Relaxed structures from a DFT study of a free-standing (110) film of 8 cation layers cut from polar orthorhombic (Pca21) HfO2; polar axis c, 1×2 cell, bare

They can include metastable forms, forms that only their symmetry keeps from distorting, and reference structures, such as a clean host or a free molecule. Many lattices were held, and may come from another functional. Learned potentials proposed many of the starting structures, and made any amorphous part.

A film (32 Hf and 64 O atoms), relaxed in r2SCAN+rVV10:
96
Lattice="5.0381 0 0 0 14.4838 0 0 0 27" pbc="T T F"
O 2.871 0.847 7.022
O 0.02 5.234 6.997
O 2.871 8.089 7.022
O 0.02 12.475 6.997
O 2.451 5.323 7.172
O 2.451 12.564 7.171
Hf 1.216 3.647 7.438
Hf 1.216 10.889 7.438
O 0.392 1.744 7.544
Hf 1.293 6.982 7.471
O 0.392 8.985 7.544
Hf 1.293 14.224 7.471
O 3.02 3.244 8.312
O 3.02 10.486 8.313
Hf 3.752 5.198 8.733
Hf 3.752 12.44 8.733
Hf 3.723 1.402 8.769
Hf 3.723 8.644 8.769
O 4.997 6.885 9.099
O 4.997 14.127 9.099
O 0.496 4.055 9.199
O 2.457 6.929 9.202
O 0.496 11.297 9.199
O 2.457 14.171 9.202
O 5.007 1.783 10.565
O 3.056 4.606 10.607
O 5.007 9.025 10.565
O 3.056 11.848 10.607
O 2.484 1.868 10.676
O 2.484 9.11 10.676
Hf 1.209 0.08 10.881
Hf 1.209 7.322 10.881
Hf 1.248 3.526 11.038
Hf 1.248 10.768 11.038
O 0.543 5.489 11.474
O 0.543 12.731 11.474
O 3.063 6.998 11.9
O 3.063 14.24 11.9
Hf 3.752 1.693 12.378
Hf 3.752 8.935 12.378
Hf 3.747 5.189 12.506
Hf 3.747 12.431 12.506
O 5.009 3.367 12.717
O 5.009 10.609 12.717
O 0.54 0.65 12.775
O 2.493 3.468 12.803
O 0.54 7.892 12.775
O 2.493 10.71 12.803
O 3.059 1.13 14.225
O 5.013 5.554 14.197
O 3.059 8.372 14.225
O 5.013 12.796 14.197
O 2.49 5.655 14.283
O 2.49 12.897 14.283
Hf 1.228 3.833 14.494
Hf 1.228 11.075 14.494
Hf 1.233 0.087 14.622
Hf 1.233 7.329 14.622
O 0.544 2.024 15.101
O 0.544 9.266 15.101
O 3.062 3.533 15.527
O 3.062 10.775 15.527
Hf 3.767 5.497 15.962
Hf 3.767 12.739 15.962
Hf 3.728 1.7 16.12
Hf 3.728 8.942 16.12
O 5.004 7.154 16.324
O 5.004 14.396 16.324
O 0.537 4.416 16.393
O 2.488 7.239 16.435
O 0.537 11.658 16.393
O 2.488 14.481 16.435
O 4.977 2.093 17.798
O 3.016 4.967 17.801
O 4.977 9.335 17.798
O 3.016 12.209 17.801
O 2.479 2.137 17.902
O 2.479 9.379 17.902
Hf 1.205 0.379 18.232
Hf 1.205 7.621 18.232
Hf 1.233 3.824 18.267
Hf 1.233 11.066 18.267
O 0.502 5.778 18.688
O 0.502 13.02 18.688
O 2.912 0.037 19.456
Hf 3.813 2.041 19.529
O 2.912 7.279 19.456
Hf 3.813 9.283 19.529
Hf 3.736 5.375 19.562
Hf 3.736 12.617 19.562
O 4.972 3.7 19.828
O 4.972 10.942 19.828
O 0.353 0.934 19.978
O 2.541 3.788 20.003
O 0.353 8.176 19.978
O 2.541 11.03 20.003

A film (32 Hf and 64 O atoms), relaxed in r2SCAN+rVV10:
96
Lattice="5.0381 0 0 0 14.4838 0 0 0 27" pbc="T T F"
O 2.954 0.873 7.021
O 4.887 5.136 7.032
O 0.257 12.494 6.988
O 2.284 5.372 7.139
O 4.302 7.938 7.077
O 2.689 12.603 7.227
Hf 1.548 10.938 7.438
O 0.436 1.719 7.538
Hf 1.145 3.64 7.452
Hf 0.963 6.947 7.501
O 1.703 8.878 7.546
Hf 1.415 14.225 7.487
O 3.438 10.523 8.242
O 2.962 3.245 8.319
Hf 3.623 5.191 8.71
Hf 3.776 1.424 8.774
Hf 3.594 8.586 8.795
Hf 3.969 12.441 8.798
O 2.374 6.915 9.139
O 0.078 14.158 9.106
O 0.439 4.039 9.225
O 0.768 11.304 9.176
O 2.572 14.188 9.231
O 4.929 6.815 9.251
O 4.959 9.038 10.511
O 5.034 1.773 10.586
O 3.035 4.615 10.622
O 3.154 11.809 10.61
O 2.514 1.879 10.701
O 2.434 9.095 10.713
Hf 1.269 0.092 10.889
Hf 1.185 7.305 10.894
Hf 1.249 3.527 11.047
Hf 1.263 10.762 11.067
O 0.565 5.475 11.536
O 0.578 12.731 11.461
O 3.069 6.995 11.893
O 3.099 14.232 11.917
Hf 3.776 1.69 12.395
Hf 3.747 8.934 12.378
Hf 3.746 5.186 12.515
Hf 3.778 12.428 12.518
O 5.015 3.361 12.734
O 5.022 10.6 12.734
O 0.573 0.643 12.784
O 2.504 3.461 12.821
O 0.531 7.904 12.772
O 2.509 10.721 12.81
O 3.082 1.123 14.239
O 5.014 5.558 14.21
O 3.059 8.377 14.225
O 5.036 12.792 14.205
O 2.494 5.657 14.289
O 2.511 12.895 14.295
Hf 1.236 3.834 14.499
Hf 1.245 11.072 14.509
Hf 1.253 0.087 14.632
Hf 1.234 7.329 14.626
O 0.561 2.023 15.111
O 0.553 9.263 15.109
O 3.071 3.532 15.536
O 3.077 10.773 15.535
Hf 3.773 5.494 15.969
Hf 3.784 12.74 15.972
Hf 3.744 1.702 16.129
Hf 3.735 8.939 16.126
O 5.009 7.153 16.331
O 5.021 14.394 16.333
O 0.544 4.415 16.402
O 2.492 7.239 16.435
O 0.551 11.656 16.402
O 2.506 14.48 16.448
O 4.991 2.091 17.807
O 3.023 4.969 17.81
O 4.985 9.335 17.803
O 3.028 12.206 17.808
O 2.492 2.137 17.911
O 2.488 9.377 17.906
Hf 1.218 0.377 18.239
Hf 1.213 7.619 18.237
Hf 1.244 3.823 18.274
Hf 1.244 11.064 18.276
O 0.51 5.778 18.696
O 0.513 13.018 18.696
O 2.925 0.035 19.464
Hf 3.825 2.039 19.538
O 2.922 7.278 19.461
Hf 3.822 9.281 19.534
Hf 3.745 5.374 19.571
Hf 3.747 12.616 19.569
O 4.981 3.699 19.835
O 4.981 10.94 19.836
O 0.365 0.932 19.986
O 2.55 3.788 20.012
O 0.363 8.176 19.983
O 2.55 11.028 20.009
